Relaxed structures from a DFT study of an O vacancy near the interface of SiO2 on Si3N4

They can include metastable forms and reference structures, such as a clean host or a free molecule. Learned potentials proposed many of the starting structures, and made any amorphous part.

A periodic cell (H11N81O74Si97, charge -2), relaxed in r2SCAN:
263
Lattice="11.3 0 0 0 11.3 0 0.0291 0.0511 25.4063" pbc="T T T"
O 6.299 10.079 0.096
Si 6.877 8.565 0.223
O 9.007 5.876 0.348
N 1.773 6.424 0.324
Si 3.221 9.651 0.293
O 10.525 10.542 0.301
N 10.71 7.825 0.418
Si 9.645 2.208 0.675
O 5.02 5.856 0.742
N 4.194 8.286 0.783
O 11.098 2.909 0.896
N 1.684 9.201 0.879
Si 1.167 1.977 1.036
Si 6.154 4.74 1.063
N 3.786 11.067 1.05
N 8.322 3.057 1.28
Si 3.488 3.808 1.324
Si 5.523 10.854 1.252
Si 10.01 6.578 1.419
N 6.29 0.985 1.557
O 2.567 2.507 1.635
N 5.106 3.456 1.669
N 9.276 0.815 1.79
N 6.646 7.89 1.791
Si 10.643 11.078 1.872
N 11.201 5.468 1.995
Si 1.524 6.093 1.96
Si 7.787 1.544 2.053
N 0.688 0.839 2.181
N 2.727 4.956 2.317
Si 5.046 8.331 2.345
N 7.125 5.234 2.419
Si 1.327 9.112 2.598
Si 5.521 2.095 2.679
Si 8.045 3.841 2.804
N 11.003 9.715 2.836
N 5.228 9.969 2.751
N 9.164 7.079 2.9
Si 3.772 10.916 2.851
Si 7.412 6.883 2.958
H 10.277 9.02 2.977
N 1.52 7.464 3.094
N 7.077 2.484 3.382
H 3.688 6.752 3.432
N 4.339 1.132 3.525
Si 10.99 4.593 3.472
N 2.403 10.111 3.517
N 0.892 3.401 3.709
N 9.486 3.832 3.748
N 4.42 7.412 3.652
Si 0.707 1.674 3.799
Si 2.43 4.215 3.836
H 9.74 1.904 4.103
N 10.455 1.256 4.402
N 11.189 5.975 4.637
Si 9.696 6.726 4.563
N 6.838 7.375 4.558
N 3.632 3.436 4.666
N 1.967 1.109 4.822
Si 1.43 6.811 4.775
Si 3.547 1.803 4.927
N 2.451 5.517 4.867
N 8.481 5.57 5.149
Si 5.247 7.165 5.149
Si 1.906 10.697 5.107
H 7.388 2.468 5.252
Si 9.033 4.013 5.48
N 0.323 10.429 5.665
Si 10.265 0.338 5.781
N 9.277 7.827 5.836
Si 7.8 6.874 5.92
N 8.055 2.714 5.987
N 4.932 5.652 5.967
Si 3.46 4.706 6.091
N 1.878 7.697 6.206
H 10.965 4.881 6.327
N 3.095 10.172 6.267
N 8.888 10.738 6.291
N 4.172 1.545 6.51
N 5.068 8.268 6.529
H 5.556 10.668 6.539
N 10.244 4.232 6.622
Si 3.366 8.533 6.795
Si 9.274 9.138 6.9
Si 4.291 11.213 7.024
N 10.75 0.9 7.289
Si 5.817 5.3 7.414
N 7.03 6.596 7.401
Si 0.359 10.675 7.37
Si 4.359 3.023 7.479
N 2.252 5.189 7.456
Si 7.429 2.525 7.6
N 6.073 3.583 7.661
N 7.683 9.2 7.745
Si 1.844 6.794 7.759
Si 6.326 8.162 7.84
Si 7.921 10.95 7.791
N 6.761 0.948 8.016
N 10.758 9.327 7.952
N 1.624 0.233 8.149
Si 10.299 3.799 8.242
N 0.633 3.168 8.318
N 3.17 7.733 8.339
Si 0.532 1.515 8.423
N 8.938 2.76 8.508
Si 2.034 4.044 8.702
N 4.926 5.585 8.839
N 4.194 11.062 8.76
N 3.374 3.021 8.94
N 0.607 7.014 8.979
N 8.898 11.195 9.184
Si 0.251 8.662 9.306
Si 5.621 0.568 9.431
Si 4.297 7.032 9.445
N 5.615 8.168 9.456
Si 2.582 11.068 9.474
Si 9.394 1.503 9.579
H 5.192 4.918 9.554
N 10.247 4.894 9.564
N 1.695 9.614 9.89
N 11.061 1.29 9.969
H 9.347 4.974 10.013
N 1.701 4.832 10.221
Si 0.266 5.775 10.195
N 6.518 10.633 10.25
N 5.215 1.742 10.48
Si 3.673 2.288 10.527
N 2.345 1.064 10.705
Si 8.063 11.207 10.669
Si 5.902 9.168 10.816
N 10.887 8.749 10.893
N 8.43 1.614 10.97
H 8.796 7.084 11.008
N 3.842 6.517 11.051
Si 0.646 0.934 11.362
Si 2.89 5.047 11.416
Si 1.15 9.287 11.473
Si 9.967 7.585 11.741
N 3.55 3.51 11.83
N 11.164 6.308 11.835
O 7.062 8.776 11.945
N 4.503 9.19 11.904
Si 3.757 7.681 12.309
N 0.891 10.736 12.3
N 8.725 10.817 12.254
N 2.032 8.1 12.43
Si 9.058 1.246 12.483
N 10.773 1.685 12.591
O 2.209 5.508 12.841
Si 1.128 6.702 12.939
O 5.53 4.735 13.012
Si 7.454 9.992 12.995
N 6.106 11.111 13.046
Si 4.41 3.555 13.341
N 9.602 8.187 13.306
Si 4.646 10.27 13.279
H 10.132 9.038 13.478
O 3.302 11.137 13.462
O 7.979 1.755 13.63
O 5.291 2.28 13.783
N 4.646 7.094 13.774
Si 1.739 10.836 13.756
Si 5.976 5.98 13.934
O 7.439 6.761 13.914
Si 6.471 1.215 13.954
Si 0.086 1.942 14.132
O 0.868 3.329 14.44
O 1.163 0.805 14.53
O 0.805 6.989 14.525
Si 8.406 7.965 14.503
O 3.418 3.795 14.694
N 7.587 9.473 14.65
O 1.48 9.577 14.727
N 4.866 9.597 14.898
O 10.172 1.786 15.173
Si 4.519 7.977 15.248
O 6.174 5.195 15.359
Si 1.515 8.137 15.44
O 6.434 0.573 15.478
Si 2.05 3.493 15.57
Si 6.311 10.238 15.613
O 3.032 7.73 15.828
O 9.124 7.776 15.946
O 2.241 2.073 16.422
O 5.611 7.439 16.367
Si 6.335 6.015 16.731
Si 10.2 1.901 16.764
O 10.565 5.823 16.803
O 0.801 8.308 16.877
O 8.706 1.542 17.193
O 10.583 3.374 17.243
Si 0.305 4.632 17.223
Si 9.338 6.793 17.204
O 6.197 10.001 17.239
O 7.847 6.117 17.331
O 0.021 0.943 17.419
Si 1.632 0.957 17.48
O 1.964 10.635 17.519
O 5.488 5.173 17.789
Si 1.222 9.293 18.1
O 4.672 2.803 18.367
Si 7.963 1.797 18.583
O 7.276 3.264 18.609
O 9.702 7.504 18.638
Si 5.847 10.773 18.619
Si 5.796 3.918 18.739
O 4.386 0.16 18.756
O 6.821 0.722 18.792
O 0.639 4.907 18.791
O 11.105 9.723 18.768
O 2.264 1.553 18.855
Si 3.851 1.641 19.156
O 2.111 8.409 19.167
Si 9.992 8.831 19.537
O 9.064 1.505 19.722
O 8.569 9.561 19.757
O 6.04 9.82 19.929
O 5.727 4.587 20.201
O 3.821 6.521 20.18
Si 0.753 4.887 20.402
Si 2.485 7.432 20.428
O 4.011 2.113 20.695
O 1.89 3.777 20.705
O 1.274 6.391 20.791
Si 7.382 9.818 20.847
O 10.603 8.704 21.048
Si 4.827 5.599 21.082
Si 8.981 0.965 21.247
O 10.672 4.468 21.209
Si 3.171 3.223 21.52
O 7.679 11.297 21.494
O 10.254 11.331 21.589
O 2.846 8.376 21.703
O 5.792 6.54 21.94
O 8.964 2.374 22.05
O 3.994 4.541 21.992
O 7.295 8.681 21.996
Si 10.843 9.922 22.128
O 1.126 10.219 22.346
Si 10.07 3.515 22.428
O 2.684 2.419 22.805
O 11.312 2.63 22.94
Si 6.826 7.369 22.858
Si 2.174 9.14 22.952
O 8.102 6.438 23.24
O 10.127 9.432 23.48
Si 1.417 2.891 23.664
O 9.385 4.322 23.657
O 1.446 4.573 23.713
O 1.242 8.1 23.777
O 3.663 6.499 23.978
O 3.218 9.748 24.039
Si 8.357 5.328 24.418
N 6.117 7.731 24.363
Si 2.524 5.461 24.569
H 9.539 1.794 24.701
O 1.5 1.82 24.874
O 6.951 4.711 24.986
Si 4.71 7.103 25.103
Si 9.964 9.227 25.077
O 3.336 4.197 25.171
O 8.441 8.845 25.303
Si 1.063 7.944 25.379

A periodic cell (H11N81O74Si97), relaxed in r2SCAN:
263
Lattice="11.3 0 0 0 11.3 0 0.0291 0.0511 25.4063" pbc="T T T"
O 6.277 10.148 0.129
Si 6.846 8.627 0.244
N 1.768 6.466 0.333
Si 3.184 9.737 0.289
O 10.483 10.596 0.34
O 8.911 5.954 0.41
N 10.694 7.869 0.432
Si 9.608 2.247 0.684
O 4.938 5.953 0.839
N 4.16 8.381 0.81
O 11.075 2.92 0.913
N 1.647 9.269 0.864
Si 1.145 1.993 1.069
Si 6.065 4.827 1.126
N 3.75 11.154 1.073
N 8.289 3.103 1.295
Si 3.446 3.828 1.337
Si 5.486 10.925 1.268
Si 9.978 6.631 1.413
N 6.242 1.054 1.609
O 2.532 2.538 1.707
N 5.051 3.529 1.76
N 6.606 7.974 1.833
N 9.239 0.871 1.85
Si 10.594 11.127 1.9
N 11.172 5.508 1.988
Si 1.496 6.134 1.952
Si 7.753 1.603 2.076
N 0.657 0.875 2.235
N 2.681 4.967 2.338
Si 5.007 8.427 2.366
N 7.077 5.292 2.459
Si 1.281 9.192 2.561
Si 5.497 2.163 2.728
Si 8.014 3.9 2.8
N 5.186 10.067 2.79
N 9.135 7.124 2.908
H 10.25 9.046 2.946
N 10.961 9.767 2.864
Si 3.734 11.024 2.867
Si 7.38 6.939 2.954
N 1.457 7.544 3.067
N 7.054 2.552 3.416
Si 10.962 4.614 3.44
H 3.618 6.883 3.465
N 2.366 10.181 3.497
N 4.284 1.265 3.625
N 0.858 3.429 3.75
N 9.477 3.846 3.726
N 4.388 7.495 3.688
Si 0.693 1.698 3.832
Si 2.362 4.247 3.853
H 9.699 1.838 4.069
N 10.45 1.284 4.448
Si 9.652 6.718 4.531
N 11.155 5.994 4.633
N 6.822 7.389 4.587
N 2.409 5.676 4.734
Si 1.332 6.924 4.715
N 1.942 1.139 4.908
N 3.414 3.523 4.998
Si 3.509 1.859 5.092
N 8.433 5.548 5.112
Si 5.237 7.21 5.149
Si 1.888 10.709 5.082
H 7.425 2.449 5.183
Si 9.031 4.014 5.444
N 0.324 10.391 5.661
Si 10.279 0.293 5.761
N 8.076 2.693 5.943
Si 7.785 6.837 5.919
N 9.271 7.765 5.855
Si 3.303 4.992 5.956
N 4.865 5.665 6.013
N 1.844 7.708 6.209
N 3.082 10.138 6.213
H 10.855 4.998 6.349
N 8.922 10.665 6.257
H 5.577 10.658 6.382
N 10.177 4.302 6.642
N 5.064 8.271 6.551
N 4.196 1.516 6.651
Si 3.354 8.523 6.784
Si 9.3 9.072 6.891
Si 4.306 11.114 6.931
N 10.739 0.848 7.291
N 2.273 5.188 7.37
Si 5.793 5.266 7.421
N 7.008 6.543 7.396
Si 0.361 10.633 7.363
Si 7.479 2.484 7.527
N 6.074 3.54 7.623
Si 1.822 6.808 7.739
N 7.704 9.154 7.743
Si 7.99 10.89 7.728
Si 6.337 8.126 7.835
N 6.811 0.864 7.893
Si 4.691 2.537 8.033
N 10.766 9.286 7.955
N 1.644 0.206 8.118
Si 10.261 3.8 8.232
N 0.595 3.162 8.253
N 3.166 7.701 8.324
Si 0.544 1.497 8.368
N 8.932 2.723 8.489
Si 1.964 4.069 8.611
N 4.237 10.829 8.668
N 3.273 3.08 8.811
N 4.895 5.534 8.838
N 0.59 6.964 8.959
Si 5.686 0.357 9.212
N 8.903 11.171 9.157
Si 0.241 8.617 9.313
Si 4.304 7.017 9.428
N 5.643 8.125 9.443
Si 2.616 10.964 9.398
Si 9.419 1.469 9.557
N 10.242 4.842 9.597
H 5.26 4.969 9.597
N 5.111 1.852 9.663
N 11.105 1.278 9.937
N 1.697 9.569 9.873
H 9.35 4.926 10.063
N 1.716 4.818 10.163
Si 0.261 5.74 10.207
Si 3.584 2.304 10.336
N 6.509 10.636 10.264
N 2.436 1.011 10.629
Si 8.094 11.17 10.654
Si 5.956 9.107 10.807
N 10.909 8.708 10.914
N 8.463 1.576 10.964
N 3.862 6.506 11.027
H 8.839 7.019 11.016
Si 0.704 0.914 11.315
Si 2.933 5.041 11.346
Si 1.173 9.251 11.471
N 3.711 3.493 11.612
N 11.205 6.276 11.842
Si 9.982 7.538 11.775
O 7.166 8.718 11.861
N 4.576 9.134 11.877
N 8.829 10.745 12.184
Si 3.791 7.655 12.308
N 0.963 10.744 12.265
Si 9.158 1.163 12.447
N 2.076 8.085 12.415
N 10.846 1.691 12.543
O 2.246 5.438 12.792
Si 1.181 6.669 12.939
O 5.569 4.755 12.982
Si 7.603 9.871 12.977
N 6.255 11.004 12.969
Si 4.648 3.417 13.071
O 5.662 2.205 13.24
Si 4.779 10.208 13.239
N 9.554 8.14 13.325
O 3.443 11.12 13.351
H 10.198 8.875 13.605
O 8.183 1.612 13.673
Si 1.885 10.862 13.667
N 4.601 7.074 13.778
Si 6.645 1.108 13.859
O 7.392 6.742 13.942
Si 5.937 5.976 13.986
Si 0.105 2.082 14.063
O 1.555 1.125 14.179
O 3.661 3.163 14.381
O 1.049 3.341 14.517
O 0.769 7.095 14.456
Si 8.393 7.893 14.579
N 7.63 9.441 14.653
O 1.453 9.744 14.731
N 4.913 9.588 14.847
Si 2.365 2.495 15.018
O 10.368 1.73 15.194
Si 4.458 8.003 15.238
O 6.428 0.572 15.389
O 6.056 5.213 15.415
Si 1.44 8.232 15.425
Si 6.34 10.225 15.602
O 2.958 7.865 15.767
O 9.07 7.696 16.011
O 2.502 1.662 16.377
O 5.469 7.464 16.389
Si 10.448 2.014 16.817
Si 6.155 6.045 16.811
O 0.681 8.371 16.823
O 10.135 5.562 16.981
O 8.913 1.879 17.246
O 11.229 3.327 17.151
O 6.184 10.011 17.204
Si 9.154 6.739 17.337
O 0.102 0.809 17.353
Si 0.366 4.947 17.457
O 7.595 6.267 17.479
Si 1.693 0.779 17.558
O 2.029 10.485 17.645
O 5.307 5.182 17.834
Si 1.158 9.195 18.15
O 4.642 2.814 18.381
O 6.948 0.738 18.575
Si 8.014 1.922 18.572
O 7.215 3.331 18.617
Si 5.902 10.837 18.585
O 9.595 7.532 18.701
O 4.447 0.225 18.757
Si 5.725 3.951 18.781
O 11.071 9.698 18.811
O 2.254 1.525 18.865
O 11.3 4.945 19.118
Si 3.837 1.666 19.18
O 1.997 8.255 19.175
Si 9.941 8.837 19.593
O 9.001 1.602 19.803
O 8.554 9.623 19.817
O 6.049 9.893 19.901
O 3.775 6.525 20.24
O 5.671 4.593 20.253
Si 2.415 7.386 20.495
Si 0.556 4.919 20.591
O 3.931 2.164 20.71
O 1.735 3.791 20.736
Si 7.344 9.852 20.877
O 1.237 6.373 20.969
Si 4.762 5.593 21.137
O 10.565 8.727 21.102
Si 8.91 1.006 21.305
Si 3.041 3.25 21.517
O 7.609 11.332 21.535
O 10.19 0.067 21.618
O 10.583 4.545 21.57
O 2.799 8.432 21.695
O 3.883 4.549 22.023
O 5.729 6.521 22.018
O 7.224 8.69 22.008
Si 10.799 9.968 22.149
O 8.878 2.369 22.181
O 1.078 10.277 22.378
Si 9.967 3.493 22.635
O 2.578 2.409 22.795
Si 6.776 7.38 22.883
Si 2.141 9.196 22.945
O 11.202 2.589 23.145
O 8.046 6.438 23.289
O 10.088 9.482 23.515
Si 1.364 2.877 23.716
O 1.411 4.561 23.789
O 1.228 8.14 23.78
O 9.259 4.253 23.883
O 3.646 6.534 24.011
O 3.188 9.808 24.043
N 6.088 7.774 24.407
Si 8.259 5.357 24.496
Si 2.511 5.477 24.575
H 9.48 1.756 24.748
O 1.543 1.819 24.937
O 6.838 4.778 25.063
Si 4.666 7.168 25.14
Si 9.935 9.279 25.1
O 3.35 4.229 25.194
Si 1.046 7.985 25.37
O 8.419 8.896 25.375

A periodic cell (H11N81O74Si97), relaxed in r2SCAN:
263
Lattice="11.3 0 0 0 11.3 0 0.0291 0.0511 25.4063" pbc="T T T"
O 6.293 10.143 0.132
Si 6.861 8.624 0.242
N 1.786 6.467 0.342
Si 3.203 9.722 0.297
O 10.498 10.587 0.318
O 9.001 5.889 0.355
N 10.707 7.863 0.428
Si 9.625 2.254 0.684
O 4.99 5.92 0.782
N 4.177 8.362 0.813
O 11.075 2.95 0.943
N 1.663 9.264 0.867
Si 1.144 2.016 1.056
Si 6.123 4.798 1.071
N 3.764 11.143 1.075
N 8.293 3.098 1.283
Si 3.473 3.829 1.32
Si 5.498 10.914 1.274
Si 10.002 6.61 1.404
N 6.257 1.041 1.61
O 2.551 2.536 1.664
N 5.083 3.513 1.717
N 9.254 0.867 1.819
N 6.619 7.966 1.828
Si 10.613 11.125 1.88
N 11.2 5.504 1.998
Si 1.522 6.129 1.963
Si 7.766 1.595 2.069
N 0.67 0.88 2.215
N 2.713 4.961 2.337
N 7.105 5.283 2.422
Si 5.022 8.417 2.373
Si 1.296 9.188 2.568
Si 5.511 2.159 2.721
Si 8.031 3.893 2.796
N 10.973 9.767 2.85
N 5.196 10.058 2.793
Si 7.388 6.925 2.949
N 9.144 7.106 2.893
H 10.26 9.049 2.938
Si 3.746 11.02 2.876
N 1.473 7.54 3.074
N 7.069 2.548 3.408
Si 10.976 4.611 3.45
H 3.613 6.892 3.472
N 2.376 10.18 3.504
N 4.297 1.267 3.628
N 0.876 3.422 3.741
N 9.487 3.841 3.73
N 4.397 7.487 3.689
Si 0.703 1.691 3.829
Si 2.381 4.24 3.851
H 9.716 1.855 4.083
N 10.457 1.274 4.442
Si 9.654 6.717 4.531
N 11.158 5.993 4.638
N 6.821 7.376 4.58
N 2.413 5.665 4.736
Si 1.339 6.917 4.725
N 1.952 1.135 4.905
N 3.432 3.52 4.995
Si 3.519 1.857 5.109
N 8.435 5.547 5.109
Si 1.889 10.707 5.094
H 7.405 2.455 5.2
Si 5.238 7.204 5.159
Si 9.025 4.011 5.45
N 0.322 10.397 5.665
Si 10.274 0.299 5.773
N 9.263 7.773 5.846
Si 7.783 6.836 5.921
N 8.057 2.702 5.956
Si 3.306 4.983 5.964
N 4.867 5.659 6.023
N 1.85 7.695 6.216
N 3.073 10.135 6.233
N 8.911 10.675 6.273
H 10.855 4.987 6.355
H 5.553 10.673 6.41
N 10.177 4.291 6.643
N 5.064 8.268 6.559
N 4.169 1.529 6.69
Si 3.354 8.517 6.801
Si 9.29 9.077 6.894
Si 4.282 11.124 6.968
N 10.736 0.848 7.302
N 2.28 5.165 7.378
Si 5.792 5.262 7.436
N 7.006 6.543 7.4
Si 0.357 10.633 7.371
Si 7.465 2.481 7.548
N 6.059 3.534 7.654
Si 1.826 6.789 7.747
N 7.696 9.152 7.752
Si 7.979 10.889 7.755
N 6.795 0.863 7.923
Si 6.331 8.124 7.857
N 10.757 9.283 7.948
N 1.633 0.201 8.14
Si 4.67 2.543 8.098
Si 10.253 3.792 8.237
N 0.588 3.154 8.265
N 3.167 7.684 8.333
Si 0.532 1.49 8.4
N 8.928 2.711 8.495
Si 1.956 4.06 8.637
N 4.218 10.834 8.698
N 3.265 3.088 8.898
N 4.902 5.535 8.855
N 0.577 6.949 8.945
Si 5.663 0.364 9.246
N 8.883 11.163 9.192
Si 0.231 8.604 9.301
Si 2.593 10.96 9.433
Si 4.298 7.007 9.452
N 5.628 8.13 9.472
Si 9.406 1.466 9.581
N 10.216 4.852 9.587
H 5.271 4.971 9.613
N 5.092 1.851 9.724
N 1.687 9.543 9.869
N 11.086 1.271 9.961
H 9.361 4.826 10.123
N 1.697 4.828 10.17
Si 0.237 5.738 10.208
N 6.479 10.643 10.301
Si 3.558 2.287 10.434
N 2.406 0.984 10.668
Si 8.062 11.19 10.686
Si 5.898 9.125 10.845
N 10.887 8.69 10.891
N 8.435 1.596 10.971
N 3.857 6.482 11.046
H 8.788 7.037 11.033
Si 0.64 0.876 11.369
Si 2.908 5.014 11.364
Si 1.157 9.222 11.466
N 3.611 3.453 11.746
N 11.16 6.261 11.843
Si 9.957 7.541 11.765
O 7.087 8.762 11.932
N 4.507 9.148 11.912
Si 3.763 7.636 12.324
N 0.926 10.688 12.275
N 8.726 10.795 12.252
N 2.035 8.032 12.404
Si 9.067 1.221 12.495
N 10.787 1.635 12.585
O 2.211 5.424 12.791
Si 1.143 6.635 12.939
O 5.503 4.713 13.004
Si 7.467 9.962 13.014
N 6.111 11.082 13.03
Si 4.405 3.52 13.334
N 9.593 8.151 13.322
Si 4.658 10.229 13.298
O 3.318 11.109 13.437
H 10.178 8.952 13.544
O 7.979 1.728 13.627
O 5.299 2.231 13.694
N 4.631 7.058 13.78
Si 1.761 10.791 13.751
Si 5.966 5.945 13.948
O 7.42 6.74 13.913
Si 6.476 1.178 13.962
Si 0.092 1.893 14.141
O 0.858 3.288 14.429
O 1.181 0.76 14.51
O 0.843 6.932 14.521
Si 8.394 7.932 14.525
O 3.401 3.731 14.65
N 7.579 9.449 14.66
O 1.51 9.514 14.688
N 4.868 9.563 14.901
O 10.171 1.699 15.161
Si 4.522 7.942 15.263
O 6.166 5.15 15.36
O 6.417 0.545 15.475
Si 1.528 8.094 15.451
Si 2.033 3.466 15.574
Si 6.303 10.209 15.642
O 3.042 7.691 15.851
O 9.115 7.762 15.96
O 5.642 7.409 16.345
O 2.224 2.048 16.417
Si 6.347 5.977 16.736
Si 10.18 1.887 16.755
O 10.591 5.844 16.809
O 0.795 8.306 16.865
O 10.56 3.386 17.147
O 8.681 1.562 17.181
Si 0.296 4.623 17.218
Si 9.341 6.779 17.223
O 7.862 6.074 17.317
O 6.166 9.984 17.256
O 11.303 0.96 17.446
Si 1.614 0.955 17.503
O 1.94 10.634 17.514
O 5.481 5.167 17.796
Si 1.204 9.291 18.101
O 4.652 2.812 18.394
Si 7.946 1.802 18.583
O 7.257 3.266 18.628
Si 5.825 10.775 18.637
O 9.684 7.494 18.656
O 4.369 0.168 18.771
O 6.812 0.716 18.772
Si 5.781 3.923 18.767
O 0.621 4.849 18.79
O 11.082 9.711 18.759
O 2.248 1.56 18.867
Si 3.834 1.647 19.181
O 2.101 8.415 19.161
Si 9.975 8.829 19.55
O 9.055 1.509 19.713
O 8.551 9.556 19.769
O 6.022 9.827 19.944
O 5.717 4.61 20.22
O 3.811 6.537 20.195
Si 0.738 4.886 20.403
Si 2.471 7.443 20.428
O 3.99 2.118 20.721
O 1.874 3.786 20.732
O 1.255 6.398 20.764
Si 7.367 9.833 20.857
Si 4.814 5.619 21.102
O 10.597 8.722 21.059
Si 8.968 0.981 21.243
O 10.653 4.486 21.215
Si 3.16 3.238 21.542
O 7.666 11.317 21.491
O 10.241 0.051 21.594
O 2.823 8.394 21.704
O 8.948 2.391 22.044
O 3.98 4.56 22.013
O 5.768 6.562 21.976
O 7.274 8.713 22.022
Si 10.832 9.946 22.132
Si 10.042 3.537 22.428
O 1.112 10.248 22.362
O 2.669 2.447 22.837
Si 6.801 7.405 22.878
O 11.285 2.667 22.968
Si 2.167 9.171 22.951
O 8.08 6.482 23.268
O 10.115 9.46 23.493
Si 1.394 2.926 23.675
O 9.342 4.338 23.659
O 1.432 4.61 23.743
O 1.244 8.123 23.783
O 3.66 6.548 24
O 3.209 9.789 24.046
Si 8.331 5.354 24.42
N 6.101 7.784 24.394
Si 2.525 5.499 24.571
H 9.538 1.825 24.716
O 1.473 1.865 24.901
O 6.917 4.758 25.004
Si 4.691 7.165 25.129
Si 9.951 9.266 25.084
O 3.344 4.235 25.177
Si 1.06 7.982 25.379
O 8.433 8.882 25.353
